Relaxed surfaces of ScC3Ti3N (P4/nmm)

Miller indices refer to the conventional cell with roughly a = 3.1 Å, c = 17.6 Å. A slab's termination, or an adsorbate's site, needn't be the most stable one. Unless it was free, the lattice is the bulk crystal's, which may come from another functional.

A (001) slab with H added as an adsorbate (24 C, 1 H, 8 N, 8 Sc and 24 Ti atoms), relaxed in r2SCAN with the first 32 atoms held:
65
Lattice="6.1718 0 0 0 6.1718 0 0 0 30.1804" pbc="T T F"
Sc 2.314 2.314 6.239
Sc 5.4 2.314 6.239
Sc 2.314 5.4 6.239
Sc 5.4 5.4 6.239
N 0.771 0.771 6.269
N 3.857 0.771 6.269
N 0.771 3.857 6.269
N 3.857 3.857 6.269
Ti 0.771 0.771 8.441
Ti 3.857 0.771 8.441
Ti 0.771 3.857 8.441
Ti 3.857 3.857 8.441
C 2.314 2.314 8.455
C 5.4 2.314 8.455
C 2.314 5.4 8.455
C 5.4 5.4 8.455
C 0.771 0.771 10.599
C 3.857 0.771 10.599
Ti 2.314 2.314 10.609
Ti 5.4 2.314 10.609
C 0.771 3.857 10.599
C 3.857 3.857 10.599
Ti 2.314 5.4 10.609
Ti 5.4 5.4 10.609
Ti 0.771 0.771 12.762
Ti 3.857 0.771 12.762
C 2.314 2.314 12.762
C 5.4 2.314 12.762
Ti 0.771 3.857 12.762
Ti 3.857 3.857 12.762
C 2.314 5.4 12.762
C 5.4 5.4 12.762
C 0.771 0.771 14.924
C 3.857 0.771 14.924
Ti 2.314 2.314 14.904
Ti 5.4 2.314 14.918
C 0.771 3.857 14.924
C 3.857 3.857 14.924
Ti 2.314 5.4 14.918
Ti 5.4 5.4 14.902
Ti 0.763 0.763 17.054
Ti 3.866 0.763 17.054
C 2.314 2.314 17.09
C 5.4 2.314 17.085
Ti 0.763 3.866 17.054
Ti 3.866 3.866 17.054
C 2.314 5.4 17.085
C 5.4 5.4 17.105
Ti 2.314 2.314 19.093
Ti 5.4 2.314 19.244
Ti 2.314 5.4 19.244
Ti 5.4 5.4 19.213
C 0.782 0.782 19.251
C 3.847 0.782 19.251
C 0.782 3.847 19.251
C 3.847 3.847 19.251
N 5.4 2.314 21.442
N 2.314 5.4 21.442
Sc 0.748 0.748 21.46
Sc 3.881 0.748 21.46
Sc 0.748 3.881 21.46
Sc 3.881 3.881 21.46
N 5.4 5.4 21.486
N 2.314 2.314 21.894
H 2.314 2.314 22.929

A (001) slab (24 C, 8 N, 8 Sc and 24 Ti atoms), relaxed in r2SCAN with the first 32 atoms held:
64
Lattice="6.1718 0 0 0 6.1718 0 0 0 30.1804" pbc="T T F"
Sc 2.314 2.314 6.239
Sc 5.4 2.314 6.239
Sc 2.314 5.4 6.239
Sc 5.4 5.4 6.239
N 0.771 0.771 6.269
N 3.857 0.771 6.269
N 0.771 3.857 6.269
N 3.857 3.857 6.269
Ti 0.771 0.771 8.441
Ti 3.857 0.771 8.441
Ti 0.771 3.857 8.441
Ti 3.857 3.857 8.441
C 2.314 2.314 8.455
C 5.4 2.314 8.455
C 2.314 5.4 8.455
C 5.4 5.4 8.455
C 0.771 0.771 10.599
C 3.857 0.771 10.599
Ti 2.314 2.314 10.609
Ti 5.4 2.314 10.609
C 0.771 3.857 10.599
C 3.857 3.857 10.599
Ti 2.314 5.4 10.609
Ti 5.4 5.4 10.609
Ti 0.771 0.771 12.762
Ti 3.857 0.771 12.762
C 2.314 2.314 12.762
C 5.4 2.314 12.762
Ti 0.771 3.857 12.762
Ti 3.857 3.857 12.762
C 2.314 5.4 12.762
C 5.4 5.4 12.762
C 0.771 0.771 14.919
C 3.857 0.771 14.919
Ti 2.314 2.314 14.92
Ti 5.4 2.314 14.919
C 0.771 3.857 14.919
C 3.857 3.857 14.919
Ti 2.314 5.4 14.919
Ti 5.4 5.4 14.92
Ti 0.772 0.772 17.072
Ti 3.857 0.772 17.072
C 2.314 2.314 17.083
C 5.4 2.314 17.084
Ti 0.772 3.857 17.072
Ti 3.857 3.857 17.072
C 2.314 5.4 17.084
C 5.4 5.4 17.083
C 0.771 0.771 19.227
C 3.858 0.771 19.227
Ti 2.314 2.314 19.244
Ti 5.4 2.314 19.241
C 0.771 3.858 19.227
C 3.858 3.858 19.227
Ti 2.314 5.4 19.241
Ti 5.4 5.4 19.241
Sc 0.771 0.771 21.443
Sc 3.858 0.771 21.443
N 2.314 2.314 21.409
N 5.4 2.314 21.414
Sc 0.771 3.858 21.443
Sc 3.858 3.858 21.443
N 2.314 5.4 21.414
N 5.4 5.4 21.412
